Relaxed structures from a DFT study of the reaction CH3* + H* → CH4(g) (recombinative desorption) at neighbouring atoms of two dimers in one row (Ge-CH3 and Ge-H) on otherwise H-covered Si(001)-2×1

They can include metastable forms and reference structures, such as a clean host or a free molecule. Learned potentials proposed many of the starting structures, and made any amorphous part.

A slab (CGe2H50Si110), relaxed in r2SCAN+rVV10 with the first 64 atoms held:
163
Lattice="15.3748 0 0 0 15.3748 0 0 0 25" pbc="T T F"
H 1.922 0.789 6
H 5.766 0.789 6
H 9.609 0.789 6
H 13.453 0.789 6
H 1.922 3.055 6
H 5.766 3.055 6
H 9.609 3.055 6
H 13.453 3.055 6
H 1.922 4.633 6
H 5.766 4.633 6
H 9.609 4.633 6
H 13.453 4.633 6
H 1.922 6.899 6
H 5.766 6.899 6
H 9.609 6.899 6
H 13.453 6.899 6
H 1.922 8.476 6
H 5.766 8.476 6
H 9.609 8.476 6
H 13.453 8.476 6
H 1.922 10.742 6
H 5.766 10.742 6
H 9.609 10.742 6
H 13.453 10.742 6
H 1.922 12.32 6
H 5.766 12.32 6
H 9.609 12.32 6
H 13.453 12.32 6
H 1.922 14.586 6
H 5.766 14.586 6
H 9.609 14.586 6
H 13.453 14.586 6
Si 1.922 1.922 6.968
Si 5.766 1.922 6.968
Si 9.609 1.922 6.968
Si 13.453 1.922 6.968
Si 1.922 5.766 6.968
Si 5.766 5.766 6.968
Si 9.609 5.766 6.968
Si 13.453 5.766 6.968
Si 1.922 9.609 6.968
Si 5.766 9.609 6.968
Si 9.609 9.609 6.968
Si 13.453 9.609 6.968
Si 1.922 13.453 6.968
Si 5.766 13.453 6.968
Si 9.609 13.453 6.968
Si 13.453 13.453 6.968
Si 0 1.922 8.327
Si 3.844 1.922 8.327
Si 7.687 1.922 8.327
Si 11.531 1.922 8.327
Si 0 5.766 8.327
Si 3.844 5.766 8.327
Si 7.687 5.766 8.327
Si 11.531 5.766 8.327
Si 0 9.609 8.327
Si 3.844 9.609 8.327
Si 7.687 9.609 8.327
Si 11.531 9.609 8.327
Si 0 13.453 8.327
Si 3.844 13.453 8.327
Si 7.687 13.453 8.327
Si 11.531 13.453 8.327
Si 3.876 0.001 9.683
Si 7.655 -0.001 9.685
Si 11.565 0.001 9.683
Si 15.342 0 9.684
Si 3.877 3.844 9.682
Si 7.656 3.843 9.685
Si 11.564 3.844 9.683
Si 15.343 3.844 9.684
Si 3.876 7.687 9.685
Si 7.655 7.687 9.686
Si 11.563 7.687 9.685
Si 15.342 7.688 9.685
Si 3.878 11.531 9.684
Si 7.657 11.531 9.686
Si 11.562 11.532 9.686
Si 15.342 11.531 9.685
Si 1.922 0 10.958
Si 9.611 0 10.959
Si 1.923 3.845 10.958
Si 9.612 3.845 10.958
Si 1.922 7.687 10.956
Si 9.61 7.688 10.962
Si 1.922 11.532 10.958
Si 9.609 11.529 10.965
Si 5.764 0.002 11.125
Si 13.454 0.001 11.125
Si 5.765 3.842 11.122
Si 13.454 3.844 11.125
Si 5.765 7.685 11.127
Si 13.453 7.687 11.126
Si 5.766 11.533 11.126
Si 13.452 11.532 11.126
Si 1.922 1.923 12.273
Si 9.61 1.923 12.273
Si 1.922 5.766 12.274
Si 9.61 5.766 12.276
Si 1.92 9.609 12.273
Si 9.607 9.606 12.282
Si 1.921 13.453 12.274
Si 9.609 13.454 12.277
Si 5.764 1.923 12.526
Si 13.454 1.922 12.526
Si 5.766 5.76 12.526
Si 13.452 5.764 12.527
Si 5.763 9.61 12.526
Si 13.453 9.609 12.525
Si 5.763 13.455 12.525
Si 13.452 13.455 12.526
Si 0.108 1.922 13.766
Si 3.733 1.922 13.767
Si 7.795 1.923 13.764
Si 11.421 1.923 13.767
Si 7.795 5.75 13.761
Si 0.109 5.766 13.766
Si 3.735 5.766 13.766
Si 11.425 5.766 13.771
Si 0.108 9.61 13.764
Si 3.734 9.61 13.766
Si 7.79 9.598 13.762
Si 11.425 9.607 13.773
Si 0.109 13.454 13.767
Si 3.733 13.453 13.767
Si 7.792 13.479 13.763
Si 11.424 13.455 13.769
Si 0.717 0.001 14.988
Si 3.125 0.001 14.988
Si 8.404 0.011 14.988
Si 10.813 0.003 14.989
Si 0.717 3.844 14.987
Si 3.125 3.845 14.988
Si 8.404 3.837 14.983
Si 10.813 3.843 14.988
Si 0.717 7.688 14.986
Si 3.127 7.688 14.986
Si 10.831 7.685 14.995
Si 0.718 11.531 14.986
Si 3.125 11.531 14.987
Ge 8.398 11.539 15.02
Si 10.845 11.531 14.995
Ge 8.379 7.676 15.061
H 0.183 0.001 16.382
H 3.661 0 16.382
H 7.865 0.006 16.381
H 11.348 0.008 16.382
H 0.182 3.846 16.381
H 3.664 3.847 16.381
H 7.868 3.837 16.378
H 11.346 3.84 16.383
H 0.185 7.688 16.381
H 3.663 7.688 16.38
H 11.378 7.685 16.386
H 0.183 11.529 16.381
H 3.662 11.531 16.38
H 11.387 11.533 16.386
H 7.845 11.544 16.454
C 7.644 7.672 16.894
H 7.029 6.785 17.04
H 7.031 8.559 17.045
H 8.455 7.67 17.62

A slab (Ge2H48Si110), relaxed in r2SCAN+rVV10 with the first 64 atoms held:
160
Lattice="15.3748 0 0 0 15.3748 0 0 0 25" pbc="T T F"
H 1.922 0.789 6
H 5.766 0.789 6
H 9.609 0.789 6
H 13.453 0.789 6
H 1.922 3.055 6
H 5.766 3.055 6
H 9.609 3.055 6
H 13.453 3.055 6
H 1.922 4.633 6
H 5.766 4.633 6
H 9.609 4.633 6
H 13.453 4.633 6
H 1.922 6.899 6
H 5.766 6.899 6
H 9.609 6.899 6
H 13.453 6.899 6
H 1.922 8.476 6
H 5.766 8.476 6
H 9.609 8.476 6
H 13.453 8.476 6
H 1.922 10.742 6
H 5.766 10.742 6
H 9.609 10.742 6
H 13.453 10.742 6
H 1.922 12.32 6
H 5.766 12.32 6
H 9.609 12.32 6
H 13.453 12.32 6
H 1.922 14.586 6
H 5.766 14.586 6
H 9.609 14.586 6
H 13.453 14.586 6
Si 1.922 1.922 6.968
Si 5.766 1.922 6.968
Si 9.609 1.922 6.968
Si 13.453 1.922 6.968
Si 1.922 5.766 6.968
Si 5.766 5.766 6.968
Si 9.609 5.766 6.968
Si 13.453 5.766 6.968
Si 1.922 9.609 6.968
Si 5.766 9.609 6.968
Si 9.609 9.609 6.968
Si 13.453 9.609 6.968
Si 1.922 13.453 6.968
Si 5.766 13.453 6.968
Si 9.609 13.453 6.968
Si 13.453 13.453 6.968
Si 0 1.922 8.327
Si 3.844 1.922 8.327
Si 7.687 1.922 8.327
Si 11.531 1.922 8.327
Si 0 5.766 8.327
Si 3.844 5.766 8.327
Si 7.687 5.766 8.327
Si 11.531 5.766 8.327
Si 0 9.609 8.327
Si 3.844 9.609 8.327
Si 7.687 9.609 8.327
Si 11.531 9.609 8.327
Si 0 13.453 8.327
Si 3.844 13.453 8.327
Si 7.687 13.453 8.327
Si 11.531 13.453 8.327
Si 3.876 0 9.683
Si 7.655 0 9.684
Si 11.565 0 9.683
Si 15.342 0 9.683
Si 3.876 3.843 9.683
Si 7.655 3.844 9.684
Si 11.565 3.843 9.683
Si 15.342 3.843 9.683
Si 3.877 7.687 9.684
Si 7.656 7.688 9.685
Si 11.563 7.687 9.685
Si 15.342 7.687 9.684
Si 3.877 11.531 9.684
Si 7.656 11.531 9.685
Si 11.563 11.531 9.685
Si 15.342 11.531 9.684
Si 1.922 0 10.958
Si 9.612 0 10.957
Si 1.922 3.844 10.958
Si 9.611 3.844 10.957
Si 1.922 7.687 10.958
Si 9.609 7.688 10.962
Si 1.921 11.531 10.958
Si 9.609 11.531 10.963
Si 5.764 0.001 11.123
Si 13.454 0.001 11.124
Si 5.764 3.843 11.123
Si 13.454 3.843 11.124
Si 5.766 7.686 11.126
Si 13.453 7.686 11.125
Si 5.766 11.532 11.126
Si 13.453 11.532 11.125
Si 1.922 1.922 12.274
Si 9.61 1.922 12.272
Si 1.921 5.765 12.274
Si 9.609 5.764 12.276
Si 1.921 9.609 12.273
Si 9.608 9.609 12.281
Si 1.921 13.453 12.274
Si 9.609 13.455 12.276
Si 5.764 1.922 12.526
Si 13.453 1.922 12.527
Si 5.763 5.762 12.526
Si 13.453 5.764 12.526
Si 5.761 9.609 12.526
Si 13.453 9.609 12.525
Si 5.763 13.456 12.526
Si 13.453 13.455 12.526
Si 0.109 1.922 13.767
Si 3.734 1.922 13.767
Si 7.796 1.922 13.763
Si 11.422 1.922 13.766
Si 7.793 5.739 13.761
Si 0.109 5.765 13.767
Si 3.733 5.765 13.768
Si 11.424 5.762 13.768
Si 0.108 9.609 13.766
Si 3.732 9.609 13.768
Si 7.789 9.609 13.762
Si 11.426 9.609 13.771
Si 0.108 13.453 13.767
Si 3.733 13.454 13.768
Si 7.793 13.48 13.762
Si 11.424 13.456 13.768
Si 0.717 0 14.987
Si 3.125 0 14.987
Si 8.405 0.012 14.988
Si 10.813 0.003 14.988
Si 0.717 3.843 14.987
Si 3.125 3.843 14.987
Si 8.405 3.832 14.988
Si 10.813 3.841 14.988
Si 0.716 7.687 14.986
Si 3.124 7.687 14.987
Ge 8.399 7.675 15.024
Si 10.845 7.684 14.996
Si 0.716 11.531 14.986
Si 3.125 11.532 14.987
Ge 8.4 11.542 15.024
Si 10.845 11.534 14.995
H 0.181 0 16.38
H 3.661 0.001 16.381
H 7.866 0.009 16.381
H 11.35 0.004 16.382
H 0.181 3.843 16.38
H 3.661 3.844 16.381
H 7.866 3.836 16.38
H 11.349 3.84 16.382
H 0.181 7.687 16.38
H 3.659 7.688 16.381
H 11.389 7.682 16.386
H 0.18 11.531 16.38
H 3.66 11.532 16.381
H 11.391 11.536 16.384
H 7.845 7.677 16.455
H 7.846 11.54 16.456

A slab (CGe2H52Si110), relaxed in r2SCAN+rVV10 with the first 64 atoms held:
165
Lattice="15.3748 0 0 0 15.3748 0 0 0 25" pbc="T T F"
H 1.922 0.789 6
H 5.766 0.789 6
H 9.609 0.789 6
H 13.453 0.789 6
H 1.922 3.055 6
H 5.766 3.055 6
H 9.609 3.055 6
H 13.453 3.055 6
H 1.922 4.633 6
H 5.766 4.633 6
H 9.609 4.633 6
H 13.453 4.633 6
H 1.922 6.899 6
H 5.766 6.899 6
H 9.609 6.899 6
H 13.453 6.899 6
H 1.922 8.476 6
H 5.766 8.476 6
H 9.609 8.476 6
H 13.453 8.476 6
H 1.922 10.742 6
H 5.766 10.742 6
H 9.609 10.742 6
H 13.453 10.742 6
H 1.922 12.32 6
H 5.766 12.32 6
H 9.609 12.32 6
H 13.453 12.32 6
H 1.922 14.586 6
H 5.766 14.586 6
H 9.609 14.586 6
H 13.453 14.586 6
Si 1.922 1.922 6.968
Si 5.766 1.922 6.968
Si 9.609 1.922 6.968
Si 13.453 1.922 6.968
Si 1.922 5.766 6.968
Si 5.766 5.766 6.968
Si 9.609 5.766 6.968
Si 13.453 5.766 6.968
Si 1.922 9.609 6.968
Si 5.766 9.609 6.968
Si 9.609 9.609 6.968
Si 13.453 9.609 6.968
Si 1.922 13.453 6.968
Si 5.766 13.453 6.968
Si 9.609 13.453 6.968
Si 13.453 13.453 6.968
Si 0 1.922 8.327
Si 3.844 1.922 8.327
Si 7.687 1.922 8.327
Si 11.531 1.922 8.327
Si 0 5.766 8.327
Si 3.844 5.766 8.327
Si 7.687 5.766 8.327
Si 11.531 5.766 8.327
Si 0 9.609 8.327
Si 3.844 9.609 8.327
Si 7.687 9.609 8.327
Si 11.531 9.609 8.327
Si 0 13.453 8.327
Si 3.844 13.453 8.327
Si 7.687 13.453 8.327
Si 11.531 13.453 8.327
Si 3.876 0 9.683
Si 7.655 0 9.684
Si 11.565 0 9.683
Si 15.342 0 9.684
Si 3.876 3.843 9.683
Si 7.655 3.844 9.684
Si 11.565 3.843 9.682
Si 15.342 3.843 9.683
Si 3.877 7.687 9.684
Si 7.656 7.688 9.685
Si 11.563 7.687 9.685
Si 15.342 7.687 9.684
Si 3.876 11.531 9.684
Si 7.655 11.531 9.685
Si 11.563 11.531 9.685
Si 15.342 11.531 9.684
Si 1.922 0 10.958
Si 9.611 0 10.958
Si 1.922 3.843 10.958
Si 9.612 3.843 10.957
Si 1.922 7.687 10.958
Si 9.609 7.688 10.962
Si 1.922 11.531 10.958
Si 9.609 11.531 10.962
Si 5.764 0.001 11.124
Si 13.454 0.001 11.124
Si 5.764 3.842 11.123
Si 13.454 3.843 11.124
Si 5.766 7.686 11.126
Si 13.453 7.686 11.125
Si 5.765 11.532 11.126
Si 13.453 11.532 11.126
Si 1.922 1.922 12.274
Si 9.61 1.922 12.272
Si 1.921 5.765 12.274
Si 9.609 5.763 12.275
Si 1.921 9.609 12.274
Si 9.607 9.61 12.28
Si 1.921 13.453 12.274
Si 9.609 13.455 12.277
Si 5.764 1.922 12.526
Si 13.453 1.922 12.527
Si 5.763 5.762 12.525
Si 13.453 5.763 12.526
Si 5.761 9.61 12.526
Si 13.453 9.609 12.525
Si 5.763 13.456 12.527
Si 13.453 13.455 12.526
Si 0.109 1.922 13.767
Si 3.734 1.922 13.767
Si 7.796 1.922 13.763
Si 11.422 1.922 13.767
Si 7.793 5.738 13.759
Si 0.109 5.765 13.767
Si 3.733 5.765 13.768
Si 11.424 5.762 13.769
Si 0.108 9.609 13.767
Si 3.732 9.609 13.768
Si 7.789 9.609 13.76
Si 11.426 9.609 13.771
Si 0.108 13.453 13.767
Si 3.733 13.453 13.768
Si 7.793 13.479 13.763
Si 11.424 13.456 13.769
Si 0.717 0 14.987
Si 3.125 0 14.987
Si 8.404 0.011 14.987
Si 10.812 0.003 14.989
Si 0.717 3.843 14.987
Si 3.125 3.843 14.987
Si 8.404 3.833 14.987
Si 10.812 3.841 14.989
Si 0.717 7.687 14.987
Si 3.125 7.687 14.987
Ge 8.397 7.675 15.021
Si 10.843 7.684 14.995
Si 0.716 11.531 14.987
Si 3.125 11.531 14.987
Ge 8.399 11.542 15.024
Si 10.845 11.533 14.996
H 0.181 0 16.381
H 3.661 0.001 16.381
H 7.865 0.009 16.38
H 11.348 0.005 16.382
H 0.181 3.843 16.381
H 3.661 3.844 16.381
H 7.864 3.836 16.379
H 11.348 3.84 16.382
H 0.181 7.687 16.38
H 3.661 7.687 16.381
H 7.837 7.676 16.448
H 11.388 7.683 16.385
H 0.18 11.531 16.38
H 3.66 11.531 16.381
H 11.388 11.535 16.386
H 7.843 11.538 16.455
H 6.186 8.023 18.803
H 7.671 7.08 19.045
H 7.746 8.853 18.985
C 7.151 8 19.305
H 7.003 8.042 20.381

A slab (CGe2H50Si110), relaxed in r2SCAN+rVV10 with the first 64 atoms held:
163
Lattice="15.3748 0 0 0 15.3748 0 0 0 25" pbc="T T F"
H 1.922 0.789 6
H 5.766 0.789 6
H 9.609 0.789 6
H 13.453 0.789 6
H 1.922 3.055 6
H 5.766 3.055 6
H 9.609 3.055 6
H 13.453 3.055 6
H 1.922 4.633 6
H 5.766 4.633 6
H 9.609 4.633 6
H 13.453 4.633 6
H 1.922 6.899 6
H 5.766 6.899 6
H 9.609 6.899 6
H 13.453 6.899 6
H 1.922 8.476 6
H 5.766 8.476 6
H 9.609 8.476 6
H 13.453 8.476 6
H 1.922 10.742 6
H 5.766 10.742 6
H 9.609 10.742 6
H 13.453 10.742 6
H 1.922 12.32 6
H 5.766 12.32 6
H 9.609 12.32 6
H 13.453 12.32 6
H 1.922 14.586 6
H 5.766 14.586 6
H 9.609 14.586 6
H 13.453 14.586 6
Si 1.922 1.922 6.968
Si 5.766 1.922 6.968
Si 9.609 1.922 6.968
Si 13.453 1.922 6.968
Si 1.922 5.766 6.968
Si 5.766 5.766 6.968
Si 9.609 5.766 6.968
Si 13.453 5.766 6.968
Si 1.922 9.609 6.968
Si 5.766 9.609 6.968
Si 9.609 9.609 6.968
Si 13.453 9.609 6.968
Si 1.922 13.453 6.968
Si 5.766 13.453 6.968
Si 9.609 13.453 6.968
Si 13.453 13.453 6.968
Si 0 1.922 8.327
Si 3.844 1.922 8.327
Si 7.687 1.922 8.327
Si 11.531 1.922 8.327
Si 0 5.766 8.327
Si 3.844 5.766 8.327
Si 7.687 5.766 8.327
Si 11.531 5.766 8.327
Si 0 9.609 8.327
Si 3.844 9.609 8.327
Si 7.687 9.609 8.327
Si 11.531 9.609 8.327
Si 0 13.453 8.327
Si 3.844 13.453 8.327
Si 7.687 13.453 8.327
Si 11.531 13.453 8.327
Si 3.875 0.001 9.681
Si 7.656 0 9.684
Si 11.567 0 9.681
Si 15.344 0.001 9.682
Si 3.875 3.843 9.681
Si 7.656 3.844 9.684
Si 11.567 3.843 9.681
Si 15.343 3.843 9.682
Si 3.876 7.687 9.684
Si 7.657 7.689 9.688
Si 11.559 7.689 9.689
Si 15.341 7.687 9.683
Si 3.876 11.531 9.683
Si 7.657 11.529 9.688
Si 11.559 11.529 9.689
Si 15.342 11.531 9.683
Si 1.922 0 10.957
Si 9.613 0.001 10.954
Si 1.922 3.843 10.956
Si 9.614 3.844 10.954
Si 1.921 7.687 10.958
Si 9.605 7.693 10.975
Si 1.921 11.531 10.958
Si 9.606 11.524 10.975
Si 5.763 0.003 11.12
Si 13.456 0.003 11.121
Si 5.763 3.841 11.12
Si 13.456 3.841 11.121
Si 5.764 7.686 11.126
Si 13.453 7.685 11.124
Si 5.764 11.533 11.125
Si 13.454 11.533 11.124
Si 1.922 1.922 12.273
Si 9.612 1.923 12.268
Si 1.919 5.765 12.271
Si 9.614 5.765 12.277
Si 1.921 9.609 12.274
Si 9.614 9.609 12.318
Si 1.921 13.453 12.273
Si 9.614 13.453 12.276
Si 5.764 1.922 12.524
Si 13.454 1.922 12.525
Si 5.758 5.76 12.52
Si 13.456 5.76 12.522
Si 5.749 9.609 12.526
Si 13.46 9.609 12.522
Si 5.758 13.458 12.521
Si 13.457 13.459 12.521
Si 0.109 1.922 13.766
Si 3.735 1.922 13.767
Si 7.798 1.922 13.757
Si 11.423 1.922 13.763
Si 7.785 5.729 13.752
Si 0.108 5.763 13.765
Si 3.73 5.763 13.764
Si 11.431 5.76 13.766
Si 0.11 9.609 13.767
Si 3.727 9.609 13.774
Si 7.758 9.608 13.784
Si 11.45 9.609 13.786
Si 0.109 13.455 13.765
Si 3.732 13.454 13.767
Si 7.786 13.49 13.751
Si 11.432 13.46 13.764
Si 0.717 0.001 14.986
Si 3.125 0.001 14.987
Si 8.405 0.014 14.982
Si 10.813 0.004 14.985
Si 0.717 3.843 14.986
Si 3.125 3.843 14.986
Si 8.404 3.83 14.983
Si 10.812 3.841 14.986
Si 0.716 7.685 14.985
Si 3.124 7.682 14.987
Ge 8.406 7.667 15.003
Si 10.862 7.681 14.994
Si 0.713 11.533 14.984
Si 3.121 11.535 14.989
Si 10.866 11.539 14.991
Ge 8.412 11.552 14.995
H 0.181 0 16.38
H 3.661 0.001 16.38
H 7.864 0.011 16.373
H 11.348 0.006 16.379
H 0.181 3.844 16.38
H 3.661 3.846 16.379
H 7.863 3.832 16.374
H 11.347 3.838 16.38
H 0.179 7.685 16.378
H 3.657 7.676 16.381
H 11.396 7.667 16.387
H 0.177 11.533 16.378
H 3.65 11.54 16.384
H 11.4 11.554 16.384
H 5.778 9.769 16.529
C 6.098 9.483 17.531
H 6.061 8.401 17.629
H 7.116 9.831 17.695
H 5.433 9.94 18.263
